Relaxed structures from a DFT study of interstitial C near the interface of SiO2 on 4H-SiC(1-100)

They can include metastable forms and reference structures, such as a clean host or a free molecule. Learned potentials proposed many of the starting structures, and made any amorphous part.

A periodic cell (C81H4O69Si112, charge +1, net moment 1 μB), relaxed in r2SCAN:
266
Lattice="12.3112 0 0 0 10.0772 0 -0.1149 0.7693 25.09" pbc="T T T"
Si 7.61 5.164 0.19
Si 4.514 5.275 0.181
C 7.745 7.068 0.21
C 1.47 7.173 0.244
C 4.584 7.186 0.168
H 3.011 10.02 0.173
Si 1.462 5.282 0.309
Si 10.731 5.135 0.355
C 10.727 7.026 0.393
Si 6.077 2.686 1.135
Si 3.009 2.775 1.12
C 9.134 4.533 1.132
C 6.06 4.571 1.054
Si 3.034 7.755 1.133
Si 6.144 7.768 1.054
Si 12.275 2.642 1.156
Si 9.164 2.69 1.225
C 12.283 4.526 1.173
C 3.016 4.668 1.184
Si 9.194 7.753 1.204
Si 12.263 7.752 1.192
C 3.021 9.623 1.198
C 9.171 9.647 1.181
C 12.212 9.63 1.195
C 6.147 9.65 1.159
Si 1.476 0.187 2.038
Si 4.571 0.197 2.017
C 1.508 2.079 2.03
C 4.532 2.094 2.004
Si 7.643 0.183 2.087
Si 10.701 0.179 2.094
C 7.613 2.079 2.068
C 10.722 2.073 2.072
Si 3.02 5.241 2.944
Si 6.088 5.209 2.872
Si 9.157 5.203 2.914
Si 12.259 5.191 2.944
C 3.027 7.129 2.92
C 6.125 7.109 2.853
C 12.26 7.092 2.947
C 9.182 7.099 2.951
Si 1.487 2.697 3.811
Si 4.546 2.701 3.793
Si 7.627 2.697 3.826
Si 10.717 2.694 3.832
C 1.485 4.585 3.839
C 4.561 4.591 3.802
C 7.62 4.584 3.801
C 10.702 4.581 3.815
Si 1.484 7.738 3.818
Si 4.577 7.744 3.775
Si 7.639 7.727 3.806
Si 10.72 7.723 3.833
C 1.473 9.626 3.82
C 4.569 9.632 3.802
C 7.643 9.615 3.846
C 10.709 9.611 3.854
Si 3.02 0.176 4.69
Si 6.098 0.177 4.7
Si 9.177 0.172 4.731
Si 12.252 0.175 4.717
C 3.018 2.07 4.697
C 6.087 2.07 4.69
C 9.174 2.069 4.72
C 12.255 2.071 4.711
Si 1.471 5.214 5.606
Si 4.556 5.215 5.574
Si 7.629 5.214 5.579
Si 10.705 5.213 5.59
C 1.471 7.109 5.597
C 4.564 7.113 5.565
C 7.637 7.106 5.586
C 10.71 7.103 5.607
Si 3.009 2.693 6.464
Si 6.093 2.692 6.453
Si 9.178 2.693 6.49
Si 12.243 2.695 6.481
C 3.018 4.582 6.487
C 6.088 4.579 6.46
C 9.171 4.582 6.483
C 12.234 4.584 6.495
Si 3.014 7.731 6.454
Si 6.101 7.733 6.455
Si 9.174 7.731 6.482
Si 12.241 7.731 6.492
C 3.012 9.62 6.474
C 6.1 9.62 6.477
C 9.181 9.619 6.507
C 12.245 9.618 6.497
C 4.555 2.065 7.324
Si 4.555 10.251 7.339
C 1.462 2.068 7.36
C 7.631 2.066 7.358
C 10.717 2.075 7.405
Si 1.47 10.252 7.368
Si 7.639 10.251 7.365
Si 10.718 10.254 7.397
Si 6.084 5.207 8.22
C 2.999 7.102 8.232
C 6.103 7.102 8.23
Si 3.008 5.206 8.264
Si 9.173 5.21 8.258
Si 12.221 5.211 8.273
C 9.172 7.105 8.267
C 12.224 7.104 8.279
Si 1.447 2.684 9.127
Si 4.553 2.686 9.073
Si 7.631 2.689 9.123
C 1.447 4.573 9.145
C 7.616 4.577 9.096
Si 1.461 7.731 9.13
Si 4.548 7.719 9.068
Si 7.638 7.734 9.123
C 4.559 9.604 9.112
Si 10.718 2.699 9.193
C 4.569 4.573 9.153
C 10.689 4.591 9.214
Si 10.691 7.734 9.181
C 1.459 9.617 9.154
C 7.645 9.618 9.152
C 10.72 9.623 9.187
C 3.014 2.034 9.915
C 6.073 2.055 9.969
C 9.16 2.063 10.039
Si 3.019 10.217 9.994
Si 6.091 10.255 9.983
C 12.26 2.085 10.127
Si 9.185 10.259 10.054
Si 12.251 10.259 10.096
Si 7.607 5.198 10.839
C 4.558 7.092 10.828
Si 1.433 5.218 10.908
Si 4.591 5.195 10.949
C 1.454 7.111 10.905
C 7.631 7.107 10.941
Si 10.681 5.239 11.019
C 10.66 7.135 10.999
Si 2.996 2.684 11.613
Si 6.055 7.797 11.588
Si 6.024 2.665 11.718
C 2.989 4.573 11.731
Si 3.031 7.688 11.733
Si 9.177 2.659 11.814
C 9.085 4.539 11.778
Si 12.238 7.751 11.81
C 3.036 9.556 11.777
C 6.1 9.636 11.783
C 6.164 4.544 11.866
C 12.221 4.634 11.941
Si 9.132 7.808 11.868
C -0.054 9.613 11.907
C 9.185 9.676 11.862
Si -0.051 2.736 11.95
C 4.48 2.074 12.593
C 7.555 2.099 12.65
C 1.585 2.04 12.671
Si 1.545 10.211 12.697
Si 4.536 10.264 12.651
Si 7.62 10.304 12.686
C 10.698 2.058 12.76
Si 10.736 10.255 12.845
O 8.667 4.938 13.148
O 3.164 6.923 13.188
O 5.733 7.232 13.242
O 12.218 7.097 13.312
Si 2.94 5.324 13.431
Si 7.134 4.431 13.53
O 8.95 7.536 13.516
Si 0.05 5.501 13.627
H 10.63 2.473 13.776
O 7.266 2.827 13.913
O 2.113 2.511 13.97
Si 3.754 2.786 14.132
H 4.598 9.798 14.056
O 1.53 5.212 14.198
O 1.769 9.713 14.22
O 7.63 9.745 14.24
O 3.998 4.423 14.29
C 6.275 7.442 14.31
O 10.757 9.701 14.416
Si 7.971 8.207 14.613
O 11.368 5.132 14.843
O 6.679 5.214 14.865
O 4.257 2.133 15.493
O 2.928 7.768 15.734
Si 1.869 9.013 15.671
Si 11.347 9.48 15.94
O 0.349 8.52 15.982
O 8.145 7.932 16.151
Si 11.426 4.787 16.427
Si 6.222 5.199 16.45
O 11.841 0.815 16.505
O 11.078 3.219 16.582
O 5.157 6.412 16.573
O 2.401 10.128 16.733
Si 4.312 2.884 16.93
Si 4.066 7.557 16.887
O 5.655 3.779 16.958
O 10.262 8.931 16.992
O 3.116 3.958 17.109
O 0.587 5.04 17.102
O 4.724 9.047 17.142
O 10.256 5.598 17.176
O 7.565 5.419 17.262
Si 11.865 2.098 17.438
Si 8.808 8.485 17.544
O 1.077 2.551 17.716
Si 3.681 10.188 17.741
Si 1.673 4.052 17.827
O 4.277 1.611 17.936
Si 8.922 5.618 18.094
O 7.846 9.691 18.094
O 3.272 7.159 18.241
O 8.86 7.199 18.561
O 11.189 1.95 18.886
O 8.953 4.382 19.153
O 3.234 9.648 19.203
O 1.936 4.459 19.363
Si 3.36 8.069 19.589
Si 8.046 10.264 19.632
O 9.624 9.844 19.71
O 7.917 1.837 19.868
O 4.847 7.824 20.163
Si 8.64 3.284 20.342
O 11.712 8.172 20.353
Si 11.391 2.13 20.488
O 2.104 7.662 20.491
O 7.036 9.36 20.577
Si 1.279 4.374 20.838
Si 10.726 9.395 20.805
O 0.311 3.082 20.895
O 10.029 2.815 21.025
O 0.424 5.747 21.041
O 11.612 0.646 21.111
Si 0.629 7.356 21.074
Si 6.128 8.084 21.114
O 6.955 6.688 21.244
O 7.87 4.202 21.459
O 2.475 4.159 21.936
O 9.711 9.001 21.987
Si 7.828 5.67 22.176
O 9.263 6.45 22.364
O 0.603 7.889 22.586
O 5.486 8.305 22.573
Si 9.39 7.907 23.094
O 2.918 8.952 23.121
Si 2.745 4.506 23.492
Si 4.452 8.918 23.63
O 7.313 5.476 23.713
Si 1.388 8.785 23.656
O 0.755 10.299 23.695
O 4.943 10.485 23.737
O 4.091 5.418 23.761
O 7.624 0.893 23.856
O 10.472 0.867 23.892
O 1.449 5.412 23.899
O 8.003 8.247 23.915
H 10.671 5.492 24.034
O 10.663 8.132 24.073
Si 11.962 1.03 24.566
Si 6.149 1.112 24.551
Si 9.047 1.199 24.601
O 2.847 3.254 24.564
O 5.938 2.721 24.745
O -0.113 2.649 24.767
O 9.055 2.822 24.814

A periodic cell (C81H4O69Si112, charge -1, net moment 1 μB), relaxed in r2SCAN:
266
Lattice="12.3112 0 0 0 10.0772 0 -0.1149 0.7693 25.09" pbc="T T T"
Si 7.609 5.159 0.193
Si 4.511 5.27 0.185
C 7.754 7.064 0.199
C 1.459 7.162 0.213
C 4.588 7.18 0.152
H 3.002 10.017 0.173
Si 1.454 5.271 0.303
Si 10.723 5.122 0.368
C 10.73 7.013 0.396
Si 6.142 7.763 1.047
Si 6.07 2.681 1.143
Si 3.001 2.77 1.123
C 9.125 4.526 1.145
C 6.056 4.567 1.058
Si 3.026 7.747 1.114
Si 12.268 2.63 1.162
Si 9.156 2.682 1.237
C 12.278 4.515 1.178
C 3.007 4.663 1.186
Si 9.193 7.746 1.202
Si 12.263 7.74 1.193
C 3.012 9.616 1.197
C 6.141 9.645 1.163
C 9.164 9.64 1.191
C 12.206 9.618 1.2
Si 1.468 0.178 2.046
Si 4.561 0.19 2.023
C 1.5 2.071 2.033
C 4.523 2.089 2.007
Si 7.634 0.176 2.099
Si 10.694 0.17 2.105
C 7.603 2.072 2.076
C 10.714 2.065 2.08
Si 3.005 5.237 2.948
Si 6.075 5.205 2.88
Si 9.142 5.198 2.926
C 3.01 7.126 2.911
C 6.113 7.105 2.851
Si 12.247 5.184 2.953
C 9.169 7.094 2.952
C 12.249 7.085 2.951
Si 1.473 2.691 3.82
Si 4.531 2.696 3.803
Si 7.612 2.691 3.838
Si 10.702 2.688 3.843
C 1.471 4.58 3.844
C 4.544 4.587 3.806
C 7.604 4.58 3.809
C 10.687 4.576 3.822
Si 1.469 7.732 3.828
Si 4.559 7.739 3.778
Si 7.623 7.721 3.817
Si 10.704 7.716 3.844
C 1.458 9.621 3.827
C 4.554 9.627 3.806
C 7.627 9.609 3.855
C 10.693 9.605 3.862
Si 3.004 0.17 4.705
Si 6.08 0.172 4.717
Si 9.159 0.165 4.749
Si 12.235 0.169 4.732
C 3.002 2.066 4.703
C 6.07 2.066 4.697
C 9.159 2.064 4.728
C 12.24 2.067 4.717
Si 1.449 5.211 5.619
Si 4.533 5.212 5.585
Si 7.604 5.21 5.594
Si 10.68 5.209 5.604
C 1.445 7.106 5.606
C 4.538 7.109 5.566
C 7.61 7.103 5.593
C 10.681 7.1 5.615
Si 2.987 2.69 6.478
Si 6.07 2.687 6.469
Si 9.155 2.689 6.507
Si 12.22 2.692 6.494
C 2.993 4.579 6.494
C 6.062 4.575 6.466
C 9.147 4.579 6.49
C 12.209 4.581 6.499
Si 2.99 7.727 6.474
Si 6.071 7.729 6.475
Si 9.142 7.726 6.509
Si 12.209 7.727 6.51
C 2.99 9.617 6.483
C 6.075 9.616 6.489
C 9.154 9.615 6.52
C 12.219 9.616 6.506
C 4.531 2.061 7.331
C 1.438 2.066 7.365
C 7.608 2.061 7.365
C 10.695 2.072 7.412
Si 1.445 10.249 7.384
Si 4.532 10.245 7.367
Si 7.611 10.244 7.396
Si 10.69 10.248 7.419
Si 6.05 5.206 8.238
C 2.967 7.103 8.245
C 6.061 7.099 8.239
Si 2.979 5.207 8.283
Si 9.136 5.211 8.276
Si 12.186 5.212 8.286
C 9.122 7.104 8.29
C 12.175 7.105 8.29
Si 1.417 2.684 9.142
Si 4.526 2.684 9.09
Si 7.598 2.685 9.14
C 1.41 4.573 9.15
C 7.582 4.574 9.1
Si 1.417 7.732 9.139
Si 4.52 7.715 9.115
C 4.53 9.602 9.132
Si 10.688 2.698 9.21
C 4.534 4.572 9.161
C 10.658 4.591 9.218
Si 7.576 7.728 9.178
Si 10.634 7.731 9.224
C 1.426 9.619 9.158
C 7.611 9.613 9.173
C 10.684 9.62 9.202
C 2.981 2.034 9.918
C 6.042 2.047 9.969
C 9.133 2.056 10.04
Si 2.987 10.216 10.015
Si 6.063 10.239 10.037
C 12.23 2.086 10.138
Si 9.149 10.248 10.093
Si 12.217 10.258 10.113
Si 7.562 5.215 10.85
Si 1.39 5.226 10.92
C 1.389 7.119 10.895
C 4.509 7.095 10.86
Si 4.557 5.21 10.974
Si 10.634 5.248 11.032
C 7.529 7.111 10.965
C 10.575 7.141 11.052
Si 2.967 2.693 11.619
Si 5.997 2.673 11.719
C 2.945 4.574 11.727
Si 2.974 7.692 11.736
Si 9.144 2.659 11.816
C 9.049 4.536 11.764
Si 5.954 7.766 11.825
Si 12.18 7.756 11.822
C 2.995 9.563 11.786
C 6.07 9.646 11.825
C 6.128 4.543 11.854
C 12.222 9.617 11.908
C 9.144 9.675 11.895
Si 12.228 2.741 11.975
C 12.173 4.64 11.952
Si 8.976 7.808 11.952
C 4.45 2.092 12.578
C 7.53 2.115 12.63
C 1.561 2.05 12.68
Si 1.508 10.223 12.709
Si 4.505 10.276 12.674
Si 7.584 10.33 12.744
C 10.665 2.053 12.771
Si 10.702 10.241 12.871
O 8.652 4.96 13.125
O 2.983 6.909 13.163
O 12.188 7.1 13.323
Si 2.882 5.319 13.432
O 5.512 7.315 13.351
Si 7.106 4.465 13.521
O 8.51 7.589 13.531
Si 0.009 5.508 13.647
H 10.585 2.474 13.785
O 7.258 2.853 13.878
O 2.113 2.499 13.981
Si 3.755 2.803 14.129
H 4.519 9.864 14.087
O 1.476 5.152 14.203
O 1.688 9.781 14.239
O 3.957 4.442 14.279
O 7.639 9.9 14.313
O 10.815 9.675 14.425
C 5.779 7.79 14.659
Si 7.536 8.295 14.693
O 6.631 5.158 14.854
O 11.349 5.189 14.899
O 4.347 2.175 15.462
O 3.077 7.876 15.514
Si 1.958 9.02 15.656
O 0.433 8.512 16.016
Si 11.399 9.43 15.952
O 8.086 7.971 16.154
Si 4.537 7.702 16.351
O 11.842 0.778 16.545
Si 11.537 4.797 16.465
Si 6.403 5.166 16.462
O 11.178 3.225 16.567
O 2.501 10.137 16.713
Si 4.454 2.899 16.913
O 5.468 6.391 16.852
O 4.968 9.239 16.905
O 5.81 3.751 16.999
O 10.299 8.852 16.982
O 3.237 3.954 17.09
O 0.73 5.019 17.061
O 7.886 5.222 17.065
Si 11.944 2.089 17.425
O 10.491 5.599 17.381
Si 8.81 8.458 17.495
Si 3.857 10.191 17.631
O 1.163 2.529 17.684
Si 1.796 4.02 17.787
O 3.515 7.365 17.842
O 4.385 1.636 17.908
Si 9.041 5.588 18.096
O 7.917 9.695 18.106
O 8.844 7.167 18.527
O 11.265 1.986 18.885
O 3.5 9.652 19.122
O 8.986 4.397 19.22
O 2.034 4.402 19.34
Si 3.52 8.025 19.283
Si 8.089 10.25 19.635
O 9.677 9.883 19.743
O 7.945 1.824 19.896
O 4.918 7.696 20.072
O 2.199 7.639 20.185
O 11.81 8.211 20.259
Si 8.676 3.266 20.362
Si 11.444 2.14 20.484
O 7.081 9.323 20.573
Si 1.343 4.381 20.793
Si 10.811 9.397 20.774
O 0.343 3.116 20.907
Si 0.777 7.391 20.899
O 10.069 2.789 21.04
O 0.53 5.781 20.954
Si 6.141 8.037 21.049
O 11.684 0.655 21.109
O 6.995 6.661 21.262
O 7.903 4.158 21.508
O 2.509 4.16 21.932
O 9.829 8.937 21.968
Si 7.854 5.641 22.185
O 9.294 6.409 22.388
O 0.747 7.907 22.435
O 5.473 8.29 22.509
Si 9.444 7.878 23.081
O 2.939 8.996 23.136
Si 2.746 4.499 23.487
Si 1.4 8.775 23.607
Si 4.478 8.905 23.595
O 7.321 5.461 23.723
O 0.735 10.276 23.687
O 4.975 10.469 23.724
O 4.089 5.411 23.769
O 10.464 0.846 23.902
O 7.628 0.888 23.866
O 1.442 5.393 23.898
O 8.056 8.243 23.908
H 10.66 5.466 24.053
O 10.718 8.092 24.072
Si 11.956 1.01 24.568
Si 6.153 1.106 24.557
Si 9.046 1.191 24.613
O 2.845 3.248 24.566
O 12.189 2.631 24.773
O 5.936 2.715 24.752
O 9.056 2.814 24.825

A periodic cell (C81H4O69Si112, charge -1, net moment 1 μB), relaxed in r2SCAN:
266
Lattice="12.3112 0 0 0 10.0772 0 -0.1149 0.7693 25.09" pbc="T T T"
Si 7.625 5.163 0.189
Si 4.532 5.272 0.177
C 7.765 7.066 0.204
C 1.488 7.172 0.235
C 4.605 7.184 0.158
H 3.031 10.019 0.173
Si 10.746 5.133 0.349
Si 1.479 5.281 0.306
C 10.746 7.024 0.382
C 6.076 4.568 1.049
Si 6.095 2.683 1.137
Si 3.026 2.772 1.118
C 9.15 4.53 1.125
Si 3.053 7.752 1.133
Si 6.163 7.765 1.056
Si 12.291 2.639 1.155
Si 9.181 2.686 1.224
C 12.298 4.524 1.163
C 3.033 4.666 1.177
Si 12.281 7.749 1.191
Si 9.213 7.75 1.203
C 3.039 9.62 1.197
C 6.165 9.647 1.159
C 9.189 9.644 1.18
C 12.23 9.627 1.193
Si 1.495 0.183 2.043
Si 4.589 0.193 2.024
C 1.524 2.075 2.022
C 4.548 2.091 1.998
Si 7.661 0.179 2.094
Si 10.719 0.176 2.099
C 7.63 2.076 2.065
C 10.739 2.07 2.068
Si 3.037 5.238 2.943
Si 6.105 5.206 2.874
Si 9.173 5.201 2.914
Si 12.273 5.189 2.939
C 3.046 7.126 2.916
C 6.143 7.106 2.85
C 9.2 7.097 2.947
C 12.278 7.09 2.943
Si 1.503 2.694 3.811
Si 4.564 2.696 3.797
Si 7.644 2.693 3.83
Si 10.732 2.691 3.834
C 1.497 4.582 3.821
C 4.578 4.587 3.795
C 7.637 4.581 3.794
C 10.719 4.579 3.806
Si 1.503 7.736 3.826
Si 4.595 7.74 3.786
Si 7.656 7.723 3.817
Si 10.738 7.72 3.841
C 1.491 9.623 3.819
C 4.588 9.628 3.802
C 7.66 9.611 3.846
C 10.726 9.609 3.853
Si 3.039 0.17 4.702
Si 6.115 0.171 4.715
Si 9.192 0.168 4.742
Si 12.269 0.172 4.725
C 3.033 2.065 4.688
C 6.103 2.066 4.686
C 9.191 2.066 4.715
C 12.271 2.069 4.704
Si 1.48 5.212 5.594
Si 4.573 5.212 5.577
Si 7.646 5.211 5.582
Si 10.719 5.212 5.59
C 1.492 7.108 5.6
C 4.584 7.109 5.568
C 7.652 7.103 5.588
C 10.727 7.103 5.607
C 3.017 4.578 6.449
Si 3.025 2.687 6.464
Si 6.109 2.686 6.461
Si 9.19 2.691 6.497
Si 12.258 2.694 6.484
C 6.108 4.575 6.451
C 9.19 4.581 6.47
C 12.249 4.583 6.482
Si 3.04 7.728 6.481
Si 6.119 7.727 6.484
Si 9.187 7.729 6.502
Si 12.26 7.729 6.504
C 3.033 9.616 6.477
C 6.118 9.613 6.482
C 9.194 9.618 6.508
C 12.263 9.617 6.496
C 4.57 2.051 7.313
C 1.479 2.065 7.352
C 7.646 2.062 7.354
C 10.733 2.074 7.396
Si 1.491 10.247 7.378
Si 4.578 10.237 7.367
Si 7.65 10.246 7.393
Si 10.732 10.252 7.405
Si 3.003 5.207 8.223
Si 6.104 5.206 8.228
C 6.125 7.098 8.248
Si 9.188 5.215 8.257
Si 12.233 5.213 8.271
C 3.035 7.102 8.255
C 9.182 7.108 8.273
C 12.244 7.106 8.284
C 4.535 4.556 9.044
Si 1.466 2.684 9.129
Si 4.572 2.671 9.071
Si 7.636 2.684 9.135
C 1.455 4.574 9.13
C 7.653 4.571 9.086
Si 1.489 7.728 9.149
C 4.583 9.597 9.132
Si 10.727 2.7 9.194
C 10.708 4.593 9.197
Si 4.604 7.716 9.159
Si 7.643 7.737 9.19
Si 10.7 7.735 9.196
C 1.482 9.616 9.152
C 7.658 9.618 9.161
C 10.735 9.625 9.181
C 3.028 2.029 9.91
C 6.084 2.041 9.969
C 9.174 2.063 10.028
Si 3.046 10.208 10.013
C -0.035 2.086 10.113
Si 6.112 10.211 10.073
Si -0.042 10.257 10.089
Si 9.192 10.256 10.067
Si 4.502 5.202 10.792
Si 7.625 5.231 10.85
Si 1.434 5.222 10.909
C 1.481 7.113 10.923
C 4.607 7.068 10.905
Si 10.687 5.245 11.006
C 7.67 7.113 10.952
C 10.678 7.142 11.008
Si 3.016 2.681 11.613
C 6.024 4.546 11.583
Si 6.032 2.694 11.72
C 2.978 4.567 11.709
Si 9.181 2.675 11.804
C 9.117 4.541 11.801
Si 3.091 7.684 11.752
Si 12.254 7.753 11.809
C 3.058 9.555 11.789
C 6.131 9.605 11.835
Si -0.037 2.74 11.941
C 12.224 4.637 11.933
Si 9.121 7.815 11.902
C -0.034 9.616 11.883
C 9.197 9.694 11.858
Si 6.151 7.388 12.117
C 4.491 2.078 12.59
C 1.595 2.036 12.662
C 10.712 2.07 12.726
C 7.57 2.174 12.65
C 6.336 5.469 12.702
Si 1.561 10.208 12.683
Si 4.596 10.244 12.662
Si 7.611 10.351 12.711
Si 10.745 10.275 12.797
O 3.25 6.926 13.217
O 9.017 4.845 13.254
O 12.226 7.099 13.317
Si 2.989 5.328 13.414
O 8.892 7.572 13.543
Si 0.067 5.501 13.62
H 10.64 2.47 13.747
Si 7.472 4.601 13.841
O 6.301 7.766 13.783
O 7.32 2.941 13.895
O 2.123 2.508 13.963
Si 3.773 2.78 14.115
H 4.544 9.851 14.085
O 1.56 5.228 14.169
O 1.722 9.698 14.214
O 4.012 4.412 14.296
O 7.752 9.859 14.275
O 10.855 9.787 14.369
Si 7.685 8.234 14.464
O 11.403 5.119 14.852
O 7.237 5.06 15.36
O 4.236 2.132 15.5
O 2.869 7.75 15.739
Si 1.817 8.994 15.655
Si 11.273 9.434 15.895
O 0.3 8.509 15.988
O 7.769 7.903 16.053
Si 11.297 4.725 16.408
O 5.171 6.423 16.428
O 11.009 3.135 16.521
Si 6.243 5.211 16.62
O 11.655 0.678 16.725
O 10.071 8.766 16.712
O 2.338 10.113 16.723
Si 4.082 7.546 16.808
Si 4.225 2.897 16.923
O 5.532 3.816 17.033
O 2.98 3.931 17.073
O 10.017 5.462 17.065
O 4.691 9.059 17.088
O 0.412 4.987 17.197
Si 8.628 8.426 17.342
Si 11.753 2.063 17.473
O 0.981 2.489 17.715
Si 3.637 10.18 17.698
Si 1.558 3.998 17.825
O 7.268 5.449 17.828
O 4.182 1.617 17.934
O 7.838 9.697 18.034
Si 8.831 5.616 18.169
O 3.355 7.112 18.205
O 8.859 7.239 18.464
O 11.1 2.089 18.948
O 3.224 9.611 19.167
O 9.079 4.407 19.253
O 1.872 4.386 19.364
Si 3.39 8.036 19.537
Si 8.071 10.255 19.563
O 9.648 9.856 19.674
O 7.943 1.836 19.832
O 4.866 7.826 20.156
O 11.741 8.171 20.325
Si 8.652 3.273 20.369
O 2.133 7.614 20.445
Si 11.353 2.145 20.546
O 7.067 9.357 20.535
Si 10.737 9.386 20.764
Si 1.257 4.358 20.854
O 0.269 3.088 20.992
O 0.428 5.748 21.049
Si 0.658 7.354 21.047
O 9.985 2.768 21.147
Si 6.153 8.095 21.089
O 11.623 10.713 21.086
O 6.975 6.696 21.243
O 7.836 4.189 21.467
O 2.48 4.158 21.932
O 9.734 8.969 21.953
Si 7.829 5.663 22.172
O 9.273 6.429 22.362
O 0.641 7.902 22.555
O 5.515 8.331 22.553
Si 9.41 7.894 23.078
O 2.943 8.957 23.116
Si 2.757 4.507 23.486
Si 1.411 8.785 23.647
Si 4.479 8.919 23.622
O 7.316 5.48 23.711
O 0.772 10.298 23.691
O 4.961 10.49 23.738
O 4.105 5.417 23.752
O 7.642 0.889 23.858
O 10.489 0.856 23.891
O 1.464 5.415 23.893
O 8.028 8.242 23.905
H 10.685 5.49 24.028
O 10.684 8.122 24.058
Si 11.979 1.024 24.567
Si 6.168 1.11 24.557
Si 9.065 1.194 24.603
O 2.862 3.255 24.557
O 5.958 2.72 24.743
O -0.099 2.644 24.761
O 9.075 2.817 24.81
